Relaxed structures: NaLaSn2O6

In NaLaSn2O6, a fraction x of the Sn atoms was replaced by Hf. Every composition used one cell of 10 atoms with 2 of these sites, and the atoms and the lattice relaxed.

NaLaSn2O6 (R3), relaxed in SCAN+rVV10 (VASP):
{"group": "R3", "cell": {"a": 5.665, "c": 13.73}, "sites": [["La", "3a", 0, 0, 0.5103], ["Na", "3a", 0, 0, 0.0078], ["O", "9b", 0.001, 0.4176, 0.0121], ["O", "9b", 0.0012, 0.585, 0.5121], ["Sn", "3a", 0, 0, 0.2621], ["Sn", "3a", 0, 0, 0.7606]]}

NaLaSn2O6 (R3), relaxed in WC (SIESTA):
{"group": "R3", "cell": {"a": 5.742, "c": 13.889}, "sites": [["La", "3a", 0, 0, 0.5009], ["Na", "3a", 0, 0, 0.9972], ["O", "9b", 0.0082, 0.5943, 0.5153], ["O", "9b", 0.0124, 0.4165, 0.0172], ["Sn", "3a", 0, 0, 0.2597], ["Sn", "3a", 0, 0, 0.7581]]}

NaLaHfSnO6 (R3), relaxed in r2SCAN (our DFT code):
{"group": "R3", "cell": {"a": 5.697, "c": 13.939}, "sites": [["Hf", "3a", 0, 0, 0.7591], ["La", "3a", 0, 0, 0.5046], ["Na", "3a", 0, 0, 0.003], ["O", "9b", 0.0015, 0.5841, 0.5139], ["O", "9b", 0.0062, 0.4279, 0.0144], ["Sn", "3a", 0, 0, 0.2615]]}

NaLaHfSnO6 (R3), relaxed in SCAN+rVV10 (VASP):
{"group": "R3", "cell": {"a": 5.664, "c": 13.869}, "sites": [["Hf", "3a", 0, 0, 0.7591], ["La", "3a", 0, 0, 0.506], ["Na", "3a", 0, 0, 0.0009], ["O", "9b", 0.0033, 0.5853, 0.5141], ["O", "9b", 0.0041, 0.4251, 0.0144], ["Sn", "3a", 0, 0, 0.2618]]}

NaLaHfSnO6 (R3), relaxed in WC (SIESTA):
{"group": "R3", "cell": {"a": 5.719, "c": 13.931}, "sites": [["Hf", "3a", 0, 0, 0.7588], ["La", "3a", 0, 0, 0.503], ["Na", "3a", 0, 0, 0.0016], ["O", "9b", 0.0052, 0.4251, 0.0159], ["O", "9b", 0.006, 0.589, 0.5138], ["Sn", "3a", 0, 0, 0.2609]]}

NaLaHf2O6 (R3), relaxed in WC (SIESTA):
{"group": "R3", "cell": {"a": 5.712, "c": 13.985}, "sites": [["Hf", "3a", 0, 0, 0.2607], ["Hf", "3a", 0, 0, 0.759], ["La", "3a", 0, 0, 0.5018], ["Na", "3a", 0, 0, 0.0014], ["O", "9b", 0.0043, 0.5873, 0.5143], ["O", "9b", 0.0077, 0.4313, 0.0159]]}
